Relaxed structures: I4/mmm Gd2BiO2(101) on Cmc21 MoP2(111)

5 cells of Gd2BiO2(101) on 4 of MoP2(111), with [15-1] along [10-1]; the film is strained by +2.4% and −2.9% in the plane and +0.4% along its normal. The learned potential PET-MAD placed the film on the substrate, for up to three pairs of terminations. DFT then relaxed up to 6 Å on each side of the interface, with the rest of the substrate held and the rest of the film rigid, and the same atoms of each slab alone.

The interface (20 Bi, 40 Gd, 40 Mo, 40 O and 80 P atoms), relaxed in r2SCAN+rVV10:
220
Lattice="1.714 11.6832 0 -10.7629 5.8416 0 0 0 40.32" pbc="T T F"
P -7.749 6.867 6.868
P -1.939 6.867 6.868
P -6.892 12.709 6.868
P -1.082 12.709 6.868
Mo -2.682 3.263 7.425
Mo -7.635 9.105 7.425
Mo -1.825 9.105 7.425
Mo -6.778 14.947 7.425
P -6.39 4.483 7.704
P -0.58 4.483 7.704
P -5.533 10.325 7.704
P 0.277 10.325 7.704
P -9.269 5.564 7.764
P -3.459 5.564 7.764
P -8.412 11.406 7.764
P -2.602 11.406 7.764
Mo -0.713 0.909 8.108
P -4.972 2.858 8.147
Mo -5.666 6.75 8.108
Mo 0.144 6.751 8.108
P -9.925 8.7 8.147
P -4.115 8.7 8.147
Mo -4.809 12.592 8.108
P -9.068 14.541 8.147
P -2.058 2.503 9.487
P -7.011 8.344 9.487
P -1.201 8.344 9.487
P -6.154 14.186 9.487
Mo -7.683 4.959 9.815
Mo -1.873 4.959 9.815
Mo -6.826 10.8 9.815
Mo -1.016 10.801 9.815
P -5.488 5.981 10.345
P 0.322 5.981 10.345
P -4.631 11.823 10.345
P 1.179 11.823 10.345
Mo 0.143 2.531 10.617
P -8.433 7.173 10.602
P -2.623 7.173 10.602
Mo -4.81 8.372 10.617
Mo 1 8.372 10.617
P -7.576 13.014 10.602
P -1.766 13.014 10.602
Mo -3.953 14.214 10.617
P -4.078 4.42 10.822
P -9.031 10.261 10.822
P -3.221 10.261 10.822
P -8.174 16.103 10.822
P -6.984 4.088 12.016
P -1.174 4.088 12.016
P -6.127 9.93 12.016
P -0.317 9.93 12.016
Mo -6.815 6.542 12.386
Mo -1.005 6.542 12.386
Mo -5.958 12.383 12.386
Mo -0.148 12.383 12.386
P -10.446 7.58 12.954
P -4.636 7.58 12.954
P -9.589 13.422 12.954
P -3.779 13.422 12.954
P -2.587 2.952 13.174
Mo -4.805 4.115 13.199
P -7.54 8.794 13.174
P -1.73 8.794 13.174
Mo -9.758 9.957 13.199
Mo -3.948 9.957 13.199
P -6.683 14.635 13.174
Mo -8.9 15.799 13.199
P -9.033 6.029 13.431
P -3.223 6.029 13.431
P -8.176 11.871 13.431
P -2.366 11.871 13.431
P -6.121 5.688 14.625
P -0.319 5.684 14.604
P -5.283 11.509 14.612
P 0.535 11.507 14.607
Mo -0.985 2.254 14.977
Mo -5.956 8.108 14.986
Mo -0.148 8.116 14.964
Mo -5.082 13.946 14.97
P -4.619 3.31 15.529
P -9.585 9.164 15.548
P -3.783 9.165 15.544
P -8.742 14.978 15.523
P -1.741 4.517 15.748
P -0.895 10.358 15.749
P -7.527 4.511 15.766
Mo -9.765 5.669 15.792
Mo -3.967 5.686 15.81
P -6.725 10.352 15.757
Mo -8.935 11.512 15.798
Mo -3.12 11.518 15.798
P -7.309 13.414 15.948
P -2.367 7.609 16.025
P -1.499 13.401 15.986
P -8.172 7.604 16.064
P -0.278 1.461 17.324
P 0.543 7.33 17.311
P -4.367 13.148 17.332
P -5.239 7.318 17.379
Mo -5.957 3.867 17.52
Mo -0.197 3.874 17.516
Mo -5.145 9.721 17.5
Mo 0.673 9.728 17.502
P -7.865 16.509 18.045
P -6.005 11.901 18.092
P -3.86 4.981 18.237
P -1.014 6.103 18.188
Mo -7.992 13.107 18.177
P -6.794 6.057 18.314
Mo -2.989 7.294 18.333
P -8.801 10.781 18.332
P -2.974 10.796 18.294
P -0.102 11.945 18.325
Mo -2.166 13.13 18.253
P -2.441 3.356 18.399
Mo -8.841 7.164 18.372
P -1.441 9.274 18.596
P -6.392 14.99 18.636
P -7.332 9.193 18.745
O -9.752 7.151 20.311
O -6.403 15.239 20.301
O -3.238 7.842 20.377
O -4.925 11.595 20.637
Gd -0.914 2.436 20.679
O -1.052 4.579 20.675
Gd -4.869 9.385 20.74
Gd -8.299 16.647 20.764
Gd -2.906 5.652 20.971
Gd -6.557 12.89 20.989
Gd -1.55 8.798 21.788
Gd -3.279 12.32 21.899
Gd -6.644 4.288 21.982
Gd 0.439 5.4 21.987
Gd -8.372 7.822 21.978
O -8.466 5.554 22.198
O -3.286 10.092 22.17
O -1.435 6.663 22.26
O -10.22 9.007 22.255
O -4.998 13.768 22.251
Bi 0.103 11.628 22.898
Bi -9.025 14.281 22.923
Bi -3.281 3.227 23.075
Bi -5.202 7.007 23.108
Bi -7.116 10.676 23.204
O -7.167 3.991 24.107
O -0.05 5.155 24.128
O -8.955 7.479 24.114
O -1.835 8.669 24.076
O -3.661 12.121 24.092
Gd -0.032 2.912 24.43
Gd -8.999 5.267 24.437
Gd -3.674 9.891 24.435
Gd -1.883 6.445 24.475
Gd -5.466 13.43 24.47
Gd -5.71 4.701 25.686
Gd -7.52 8.206 25.686
Gd -0.377 9.374 25.686
Gd -9.33 11.711 25.686
Gd -2.186 12.879 25.686
O -7.54 6.017 25.996
O -0.397 7.185 25.996
O -9.35 9.522 25.996
O -2.207 10.69 25.996
O -4.017 14.195 25.996
Bi -0.572 0.58 26.929
Bi -2.382 4.085 26.929
Bi -4.191 7.59 26.929
Bi -6.001 11.095 26.929
Bi -7.811 14.6 26.929
O -6.188 4.492 27.866
O -7.997 7.997 27.866
O -0.854 9.165 27.866
O -9.807 11.502 27.866
O -2.664 12.67 27.866
Gd -8.017 5.811 28.176
Gd -0.873 6.979 28.176
Gd -9.826 9.316 28.176
Gd -2.683 10.484 28.176
Gd -4.493 13.989 28.176
Gd -2.945 1.729 29.381
Gd -4.755 5.234 29.381
Gd -6.565 8.739 29.381
Gd 0.578 9.907 29.381
Gd -8.375 12.244 29.381
O -4.758 3.014 29.686
O -6.567 6.519 29.686
O 0.576 7.687 29.686
O -8.377 10.024 29.686
O -1.234 11.192 29.686
Bi -1.458 4.53 30.654
Bi -10.412 6.867 30.654
Bi -3.268 8.035 30.654
Bi -5.078 11.54 30.654
Bi -6.888 15.045 30.654
O -5.225 4.986 31.551
O -7.035 8.49 31.551
O 0.108 9.659 31.551
O -8.845 11.995 31.551
O -1.701 13.164 31.551
Gd -7.067 6.261 31.846
Gd 0.076 7.43 31.846
Gd -8.877 9.766 31.846
Gd -1.734 10.935 31.846
Gd -3.544 14.44 31.846
Gd -2.293 2.053 33.29
Gd -4.103 5.558 33.29
Gd -5.913 9.063 33.29
Gd 1.231 10.231 33.29
Gd -7.722 12.568 33.29
O -4.009 3.385 33.523
O -5.819 6.89 33.523
O -7.629 10.395 33.523
O -0.485 11.563 33.523
O -9.438 13.9 33.523
Bi -0.782 4.874 33.648
Bi -9.736 7.211 33.648
Bi -2.592 8.379 33.648
Bi -4.402 11.884 33.648
Bi -6.212 15.389 33.648

The strained slab of I4/mmm Gd2BiO2(101) alone (20 Bi, 40 Gd and 40 O atoms), relaxed in r2SCAN+rVV10:
100
Lattice="1.714 11.6832 0 -10.7629 5.8416 0 0 0 26.88" pbc="T T F"
O -9.863 7.12 6.743
O -0.991 4.758 6.766
O -2.919 8.187 6.792
O -4.72 11.695 6.787
O -6.406 15.253 6.762
Gd -0.862 2.576 7.165
Gd -2.793 6.005 7.249
Gd -6.415 13.051 7.235
Gd -8.106 16.613 7.158
Gd -4.67 9.496 7.277
Gd -6.713 4.264 8.443
Gd 0.409 5.476 8.444
Gd -1.489 8.922 8.433
Gd -3.281 12.404 8.431
Gd -8.484 7.814 8.452
O 0.438 3.247 8.693
O -8.515 5.58 8.692
O -1.449 6.71 8.719
O -3.297 10.199 8.723
O -5.06 13.727 8.712
Bi 0.033 11.769 9.14
Bi -3.355 3.373 9.199
Bi -9.052 14.332 9.191
Bi -5.243 7.006 9.287
Bi -7.171 10.712 9.285
O -7.22 4.005 10.562
O -0.084 5.2 10.564
O -9.026 7.527 10.558
O -1.91 8.692 10.575
O -3.712 12.182 10.573
Gd -0.099 2.961 10.935
Gd -9.048 5.29 10.936
Gd -1.93 6.458 10.966
Gd -3.75 9.951 10.978
Gd -5.542 13.455 10.964
Gd -5.715 4.758 12.1
Gd -7.524 8.263 12.1
Gd -0.381 9.431 12.1
Gd -9.334 11.768 12.1
Gd -2.191 12.936 12.1
O -7.545 6.074 12.41
O -0.402 7.242 12.41
O -9.355 9.579 12.41
O -2.212 10.747 12.41
O -4.021 14.252 12.41
Bi -0.576 0.637 13.343
Bi -2.386 4.142 13.343
Bi -4.196 7.647 13.343
Bi -6.006 11.152 13.343
Bi -7.815 14.657 13.343
O -6.192 4.549 14.281
O -8.002 8.054 14.281
O -0.858 9.223 14.281
O -9.812 11.559 14.281
O -2.668 12.727 14.281
Gd -8.021 5.868 14.59
Gd -0.878 7.036 14.59
Gd -9.831 9.373 14.59
Gd -2.688 10.541 14.59
Gd -4.497 14.046 14.59
Gd -2.95 1.786 15.795
Gd -4.76 5.291 15.795
Gd -6.569 8.796 15.795
Gd 0.574 9.964 15.795
Gd -8.379 12.301 15.795
O -4.762 3.071 16.1
O -6.572 6.576 16.1
O 0.571 7.744 16.1
O -8.382 10.081 16.1
O -1.238 11.249 16.1
Bi -1.463 4.587 17.069
Bi -10.416 6.924 17.069
Bi -3.273 8.092 17.069
Bi -5.082 11.597 17.069
Bi -6.892 15.102 17.069
O -5.23 5.043 17.965
O -7.039 8.548 17.965
O 0.104 9.716 17.965
O -8.849 12.053 17.965
O -1.706 13.221 17.965
Gd -7.072 6.319 18.26
Gd 0.071 7.487 18.26
Gd -8.882 9.823 18.26
Gd -1.738 10.992 18.26
Gd -3.548 14.497 18.26
Gd -2.298 2.11 19.704
Gd -4.107 5.615 19.704
Gd -5.917 9.12 19.704
Gd 1.226 10.288 19.704
Gd -7.727 12.625 19.704
O -4.014 3.442 19.937
O -5.824 6.947 19.937
O -7.633 10.452 19.937
O -0.49 11.62 19.937
O -9.443 13.957 19.937
Bi -0.787 4.931 20.062
Bi -9.74 7.268 20.062
Bi -2.597 8.436 20.062
Bi -4.406 11.941 20.062
Bi -6.216 15.446 20.062

The interface (20 Bi, 40 Gd, 40 Mo, 40 O and 80 P atoms), relaxed in r2SCAN+rVV10:
220
Lattice="1.714 11.6832 0 -10.7629 5.8416 0 0 0 40.32" pbc="T T F"
P -7.749 6.867 6.707
P -1.939 6.867 6.707
P -6.892 12.709 6.707
P -1.082 12.709 6.707
Mo -2.682 3.263 7.264
Mo -7.635 9.105 7.264
Mo -1.825 9.105 7.264
Mo -6.778 14.947 7.264
P -6.39 4.483 7.543
P -0.58 4.483 7.543
P -5.533 10.325 7.543
P 0.277 10.325 7.543
P -9.269 5.564 7.603
P -3.459 5.564 7.603
P -8.412 11.406 7.603
P -2.602 11.406 7.603
Mo -0.713 0.909 7.948
Mo -5.666 6.75 7.948
Mo 0.144 6.751 7.948
Mo -4.809 12.592 7.948
P -4.972 2.858 7.986
P -9.925 8.7 7.986
P -4.115 8.7 7.986
P -9.068 14.541 7.986
P -2.058 2.503 9.326
P -7.011 8.344 9.326
P -1.201 8.344 9.326
P -6.154 14.186 9.326
Mo -7.683 4.959 9.654
Mo -1.873 4.959 9.654
Mo -6.826 10.8 9.654
Mo -1.016 10.801 9.654
P -5.488 5.981 10.184
P 0.322 5.981 10.184
P -4.631 11.823 10.184
P 1.179 11.823 10.184
P -8.433 7.173 10.441
P -2.623 7.173 10.441
P -7.576 13.014 10.441
P -1.766 13.014 10.441
Mo 0.143 2.531 10.457
Mo -4.81 8.372 10.457
Mo 1 8.372 10.457
Mo -3.953 14.214 10.457
P -4.078 4.42 10.661
P -9.031 10.261 10.661
P -3.221 10.261 10.661
P -8.174 16.103 10.661
P -6.984 4.088 11.855
P -1.174 4.088 11.855
P -6.127 9.93 11.855
P -0.317 9.93 11.855
Mo -6.815 6.542 12.226
Mo -1.005 6.542 12.226
Mo -5.958 12.383 12.226
Mo -0.148 12.383 12.226
P -10.446 7.58 12.793
P -4.636 7.58 12.793
P -9.589 13.422 12.793
P -3.779 13.422 12.793
P -2.587 2.952 13.014
Mo -4.805 4.115 13.038
P -7.54 8.794 13.014
P -1.73 8.794 13.014
Mo -9.758 9.957 13.038
Mo -3.948 9.957 13.038
P -6.683 14.635 13.014
Mo -8.9 15.799 13.038
P -9.033 6.029 13.27
P -3.223 6.029 13.27
P -8.176 11.871 13.27
P -2.366 11.871 13.27
P -6.132 5.684 14.446
P -0.319 5.672 14.442
P 0.527 11.523 14.441
P -5.288 11.509 14.453
Mo -1.008 2.267 14.814
Mo -5.96 8.098 14.83
Mo -0.149 8.108 14.822
Mo -5.106 13.945 14.807
P -4.646 3.304 15.353
P -9.595 9.148 15.377
P -3.789 9.152 15.369
P -8.746 14.993 15.358
P -7.555 4.516 15.564
P -1.754 4.512 15.578
Mo -9.779 5.68 15.616
P -6.714 10.332 15.606
P -0.903 10.361 15.571
Mo -8.92 11.502 15.649
Mo -3.122 11.512 15.638
Mo -3.978 5.668 15.657
P -7.342 13.41 15.825
P -1.519 13.423 15.832
P -8.173 7.603 15.916
P -2.373 7.597 15.886
P 0.603 7.307 17.138
P -0.253 1.451 17.163
P -5.203 7.286 17.212
P -4.387 13.113 17.178
Mo -6.027 3.834 17.329
Mo -0.199 3.86 17.344
Mo -5.129 9.688 17.354
Mo 0.644 9.722 17.352
P -7.938 16.529 17.88
P -3.89 4.904 18.049
P -0.962 6.075 17.964
P -2.993 10.835 18.047
P -6 11.825 17.998
P -0.146 11.949 18.048
P -6.789 6.029 18.098
P -8.794 10.723 18.117
Mo -2.16 13.113 18.113
P -6.495 14.906 18.139
Mo -8.841 7.13 18.217
Mo -2.974 7.21 18.221
Mo -7.98 13.01 18.156
P -2.375 3.34 18.257
P -1.536 9.234 18.358
P -7.313 9.162 18.597
Gd -0.581 2.087 20.339
Gd -8.442 4.851 20.416
O -9.355 6.949 20.417
O -2.814 7.475 20.392
Gd -4.292 9.232 20.444
Bi 0.169 9.882 20.409
Gd -5.01 13.164 20.36
Gd -2.259 5.262 20.458
O -0.4 4.187 20.766
O -3.965 11.308 20.86
O -5.183 15.201 21.047
Bi -9.07 13.144 21.052
Bi -3.725 2.493 21.497
Bi -7.407 9.538 21.484
Bi -5.995 6.668 21.616
O -0.127 2.204 22.546
O -1.826 5.747 22.569
O -3.557 9.299 22.568
O -5.271 12.953 22.631
O -7.185 16.429 22.595
Gd -1.864 7.938 22.68
Gd 0.053 4.468 22.845
Gd -9.003 6.968 22.862
Gd -3.497 11.555 22.937
Gd -5.217 15.169 23.153
Gd -6.798 12.125 24.029
Gd -1.528 1.546 24.13
Gd -3.277 5.031 24.12
Gd -5.04 8.572 24.102
Gd -8.647 15.592 24.071
O -1.455 3.768 24.398
O -10.442 6.122 24.395
O -3.23 7.264 24.36
O -5.032 10.805 24.393
O -6.859 14.322 24.41
Bi -1.106 10.189 25.265
Bi 0.551 6.926 25.36
Bi -8.453 9.37 25.399
Bi -6.666 5.822 25.611
Bi -3.029 13.847 25.57
O -0.949 1.84 26.265
O -2.759 5.345 26.265
O -4.569 8.85 26.265
O -6.378 12.355 26.265
O -8.188 15.86 26.265
Gd -0.93 4.026 26.574
Gd -9.883 6.363 26.574
Gd -2.74 7.531 26.574
Gd -4.549 11.036 26.574
Gd -6.359 14.541 26.574
Gd -4.188 4.691 27.831
Gd -5.997 8.196 27.831
Gd 1.146 9.364 27.831
Gd -7.807 11.701 27.831
Gd -0.664 12.869 27.831
O -2.357 3.375 28.141
O -4.167 6.88 28.141
O -5.977 10.385 28.141
O 1.167 11.553 28.141
O -7.787 13.89 28.141
Bi -7.516 5.306 29.074
Bi -0.373 6.475 29.074
Bi -9.326 8.811 29.074
Bi -2.183 9.98 29.074
Bi -3.992 13.485 29.074
O -1.882 1.412 30.005
O -3.692 4.917 30.005
O -5.502 8.422 30.005
O -7.312 11.927 30.005
O -9.121 15.432 30.005
Gd -0.002 0.157 30.215
Gd -1.812 3.662 30.215
Gd -3.622 7.167 30.215
Gd -5.432 10.672 30.215
Gd -7.241 14.177 30.215
Gd -4.966 4.269 31.698
Gd -6.776 7.774 31.698
Gd 0.367 8.943 31.698
Gd -8.586 11.279 31.698
Gd -1.443 12.447 31.698
O -3.158 2.979 31.86
O -4.968 6.484 31.86
O -6.778 9.989 31.86
O 0.365 11.158 31.86
O -8.588 13.494 31.86
Bi -8.23 4.975 32.484
Bi -1.087 6.144 32.484
Bi -10.04 8.48 32.484
Bi -2.897 9.649 32.484
Bi -4.707 13.153 32.484
Gd -2.42 3.363 33.769
O -4.137 4.692 33.822
Gd -4.23 6.868 33.769
O -5.947 8.197 33.822
O 1.196 9.366 33.822
Gd -6.04 10.373 33.769
Gd 1.104 11.541 33.769
O -7.757 11.702 33.822
O -0.614 12.871 33.822
Gd -7.849 13.878 33.769

The strained slab of I4/mmm Gd2BiO2(101) alone (20 Bi, 40 Gd and 40 O atoms), relaxed in r2SCAN+rVV10:
100
Lattice="1.714 11.6832 0 -10.7629 5.8416 0 0 0 26.88" pbc="T T F"
O -1.033 4.057 6.747
O -9.981 6.402 6.746
O -2.828 7.57 6.747
O -4.634 11.079 6.743
O -6.441 14.591 6.745
Gd -0.992 1.853 6.769
Gd -2.792 5.365 6.766
Gd -4.589 8.874 6.759
Gd -6.395 12.388 6.757
Gd -8.215 15.884 6.762
Bi -5.939 6.146 7.937
Bi -7.734 9.64 7.949
Bi -0.564 10.758 7.95
Bi -9.499 13.069 7.931
Bi -4.103 2.614 7.963
O -0.267 2.231 8.73
O -2.07 5.744 8.729
O -3.875 9.251 8.727
O -5.677 12.759 8.726
O -7.497 16.257 8.728
Gd -0.235 4.463 8.859
Gd -9.19 6.805 8.86
Gd -2.043 7.974 8.862
Gd -3.842 11.483 8.853
Gd -5.654 14.99 8.858
Gd -1.639 1.534 10.373
Gd -3.444 5.039 10.373
Gd -5.253 8.552 10.37
Gd -7.057 12.053 10.366
Gd -8.87 15.553 10.372
O -1.547 3.799 10.603
O -10.499 6.134 10.598
O -3.358 7.305 10.597
O -5.156 10.814 10.598
O -6.972 14.318 10.598
Bi -6.752 5.711 11.823
Bi 0.389 6.883 11.824
Bi -8.562 9.217 11.822
Bi -1.419 10.384 11.824
Bi -3.235 13.899 11.824
O -1.054 1.852 12.489
O -2.863 5.357 12.489
O -4.673 8.862 12.489
O -6.483 12.367 12.489
O -8.293 15.872 12.489
Gd -1.034 4.039 12.799
Gd -9.987 6.375 12.799
Gd -2.844 7.544 12.799
Gd -4.654 11.049 12.799
Gd -6.463 14.554 12.799
Gd -4.292 4.703 14.055
Gd -6.102 8.208 14.055
Gd 1.042 9.377 14.055
Gd -7.912 11.713 14.055
Gd -0.768 12.882 14.055
O -2.462 3.387 14.365
O -4.271 6.892 14.365
O -6.081 10.397 14.365
O 1.062 11.565 14.365
O -7.891 13.902 14.365
Bi -7.621 5.319 15.299
Bi -0.477 6.487 15.299
Bi -9.43 8.824 15.299
Bi -2.287 9.992 15.299
Bi -4.097 13.497 15.299
O -1.987 1.424 16.229
O -3.797 4.929 16.229
O -5.606 8.434 16.229
O -7.416 11.939 16.229
O -9.226 15.444 16.229
Gd -0.107 0.17 16.439
Gd -1.917 3.675 16.439
Gd -3.726 7.18 16.439
Gd -5.536 10.685 16.439
Gd -7.346 14.19 16.439
Gd -5.071 4.282 17.922
Gd -6.881 7.787 17.922
Gd 0.263 8.955 17.922
Gd -8.69 11.291 17.922
Gd -1.547 12.46 17.922
O -3.263 2.992 18.084
O -5.073 6.497 18.084
O -6.882 10.002 18.084
O 0.261 11.17 18.084
O -8.692 13.507 18.084
Bi -8.335 4.988 18.709
Bi -1.191 6.156 18.709
Bi -10.145 8.492 18.709
Bi -3.001 9.661 18.709
Bi -4.811 13.166 18.709
Gd -2.524 3.376 19.993
O -4.242 4.705 20.047
Gd -4.334 6.881 19.993
O -6.052 8.21 20.047
O 1.092 9.378 20.047
Gd -6.144 10.386 19.993
Gd 0.999 11.554 19.993
O -7.861 11.715 20.047
O -0.718 12.883 20.047
Gd -7.954 13.89 19.993

The interface (20 Bi, 40 Gd, 40 Mo, 40 O and 80 P atoms), relaxed in r2SCAN+rVV10:
220
Lattice="1.714 11.6832 0 -10.7629 5.8416 0 0 0 40.32" pbc="T T F"
P -7.749 6.867 6.63
P -1.939 6.867 6.63
P -6.892 12.709 6.63
P -1.082 12.709 6.63
Mo -2.682 3.263 7.187
Mo -7.635 9.105 7.187
Mo -1.825 9.105 7.187
Mo -6.778 14.947 7.187
P -6.39 4.483 7.466
P -0.58 4.483 7.466
P -9.269 5.564 7.526
P -3.459 5.564 7.526
P -5.533 10.325 7.466
P 0.277 10.325 7.466
P -8.412 11.406 7.526
P -2.602 11.406 7.526
Mo -0.713 0.909 7.87
P -4.972 2.858 7.909
Mo -5.666 6.75 7.87
Mo 0.144 6.751 7.87
P -9.925 8.7 7.909
P -4.115 8.7 7.909
Mo -4.809 12.592 7.87
P -9.068 14.541 7.909
P -2.058 2.503 9.249
P -7.011 8.344 9.249
P -1.201 8.344 9.249
P -6.154 14.186 9.249
Mo -7.683 4.959 9.577
Mo -1.873 4.959 9.577
Mo -6.826 10.8 9.577
Mo -1.016 10.801 9.577
P -5.488 5.981 10.107
P 0.322 5.981 10.107
P -4.631 11.823 10.107
P 1.179 11.823 10.107
Mo 0.143 2.531 10.379
P -8.433 7.173 10.364
P -2.623 7.173 10.364
Mo -4.81 8.372 10.379
Mo 1 8.372 10.379
P -7.576 13.014 10.364
P -1.766 13.014 10.364
Mo -3.953 14.214 10.379
P -4.078 4.42 10.584
P -9.031 10.261 10.584
P -3.221 10.261 10.584
P -8.174 16.103 10.584
P -6.984 4.088 11.778
P -1.174 4.088 11.778
P -6.127 9.93 11.778
P -0.317 9.93 11.778
Mo -6.815 6.542 12.149
Mo -1.005 6.542 12.149
Mo -5.958 12.383 12.149
Mo -0.148 12.383 12.149
P -10.446 7.58 12.716
P -4.636 7.58 12.716
P -9.589 13.422 12.716
P -3.779 13.422 12.716
P -2.587 2.952 12.937
P -7.54 8.794 12.937
P -1.73 8.794 12.937
P -6.683 14.635 12.937
Mo -4.805 4.115 12.961
Mo -9.758 9.957 12.961
Mo -3.948 9.957 12.961
Mo -8.9 15.799 12.961
P -9.033 6.029 13.193
P -3.223 6.029 13.193
P -8.176 11.871 13.193
P -2.366 11.871 13.193
P -6.12 5.678 14.371
P -0.312 5.684 14.375
P -5.289 11.511 14.357
P 0.527 11.515 14.37
Mo -0.991 2.269 14.737
Mo -5.955 8.1 14.744
Mo -0.151 8.107 14.75
Mo -5.108 13.951 14.727
P -4.654 3.307 15.277
P -9.572 9.17 15.295
P -3.79 9.156 15.302
P -8.735 14.996 15.299
P -7.553 4.512 15.5
P -1.73 4.518 15.524
P -6.717 10.364 15.508
P -0.907 10.355 15.503
Mo -3.126 11.517 15.531
Mo -9.786 5.672 15.562
Mo -3.953 5.672 15.601
Mo -8.918 11.54 15.566
P -1.514 13.433 15.702
P -8.177 7.576 15.77
P -7.321 13.432 15.805
P -2.373 7.602 15.865
P -4.421 13.107 17.012
P -0.275 1.409 17.076
P -5.187 7.316 17.116
P 0.595 7.317 17.082
Mo -6.005 3.836 17.271
Mo -0.154 3.83 17.29
Mo -5.19 9.729 17.266
Mo 0.643 9.719 17.257
P -3.777 4.835 17.935
P -6.759 6.037 17.95
P -2.99 10.752 17.891
P -0.183 11.899 17.935
P -0.948 6.051 17.997
Mo -2.189 13.079 17.973
P -7.964 16.598 17.999
Mo -8.82 7.221 18.064
P -7.351 9.205 18.122
P -8.769 10.854 18.109
P -5.955 11.944 18.056
Mo -7.967 13.136 18.137
P -2.332 3.244 18.168
Mo -3.034 7.164 18.232
P -6.44 15.046 18.17
P -1.523 9.194 18.345
Bi -9.981 9.056 20.034
Bi -4.083 13.565 20.239
O -4.025 7.197 20.36
O -8.025 13.882 20.397
Gd -5.853 8.465 20.529
Bi -0.601 6.813 20.606
Gd 1.078 9.636 20.573
Bi -7.527 5.79 20.744
O -2.592 3.661 20.843
Gd -4.284 4.971 20.808
Bi -2.312 10.444 20.801
O 0.996 11.795 20.783
Gd -2.412 1.468 20.905
O -6.376 10.537 20.87
Gd -8.157 11.737 21.052
Gd -6.737 14.683 22.31
Gd -5.022 11.183 22.432
Gd -1.364 4.271 22.524
Gd -10.242 6.527 22.458
Gd -3.086 7.749 22.459
O -4.999 8.889 22.617
O -8.592 15.896 22.559
O -1.297 2.012 22.75
O -3.286 5.538 22.711
O -6.838 12.515 22.685
Bi -3.425 14.067 23.406
Bi 0.343 6.825 23.748
Bi -8.899 9.57 23.744
Bi -1.534 10.47 23.836
Bi -7.067 6.058 23.881
O -7.228 14.472 24.538
O -0.053 0.389 24.601
O -3.67 7.441 24.621
O -5.492 10.934 24.602
O -1.949 3.927 24.657
Gd -5.503 8.703 24.835
Gd -9.087 15.688 24.799
Gd -1.907 1.686 24.871
Gd -3.773 5.207 24.89
Gd -7.311 12.241 24.867
Gd -0.454 4.62 26.178
Gd -9.407 6.957 26.178
Gd -2.264 8.125 26.178
Gd -4.073 11.63 26.178
Gd -5.883 15.135 26.178
O -0.474 2.432 26.488
O -2.284 5.936 26.488
O -4.094 9.441 26.488
O -5.904 12.947 26.488
O -7.713 16.451 26.488
Bi -4.269 2.837 27.422
Bi -6.078 6.342 27.422
Bi 1.065 7.51 27.422
Bi -7.888 9.847 27.422
Bi -0.745 11.015 27.422
O -0.931 4.412 28.359
O -9.884 6.748 28.359
O -2.741 7.917 28.359
O -4.551 11.422 28.359
O -6.36 14.927 28.359
Gd -0.95 2.225 28.669
Gd -2.76 5.73 28.669
Gd -4.57 9.235 28.669
Gd -6.38 12.74 28.669
Gd -8.189 16.245 28.669
Gd -6.584 4.011 29.783
Gd 0.559 5.179 29.783
Gd -8.394 7.516 29.783
Gd -1.25 8.684 29.783
Gd -3.06 12.189 29.783
O -8.399 5.297 30.175
O -1.256 6.466 30.175
O -10.209 8.802 30.175
O -3.065 9.971 30.175
O -4.875 13.476 30.175
Bi -3.197 3.365 31.358
Bi -5.007 6.87 31.358
Bi -6.816 10.375 31.358
Bi 0.327 11.543 31.358
Bi -8.626 13.88 31.358
O 0.07 4.919 32.021
O -8.883 7.256 32.021
O -1.74 8.424 32.021
O -3.549 11.929 32.021
O -5.359 15.434 32.021
Gd 0.106 2.72 32.279
Gd -8.847 5.057 32.279
Gd -1.704 6.225 32.279
Gd -3.514 9.73 32.279
Gd -5.323 13.235 32.279
Gd -5.722 4.444 33.46
Gd -7.532 7.949 33.46
Gd -0.389 9.118 33.46
Gd -9.342 11.454 33.46
Gd -2.198 12.623 33.46
O -7.427 5.781 33.899
O -0.283 6.95 33.899
O -9.237 9.286 33.899
O -2.093 10.455 33.899
O -3.903 13.96 33.899
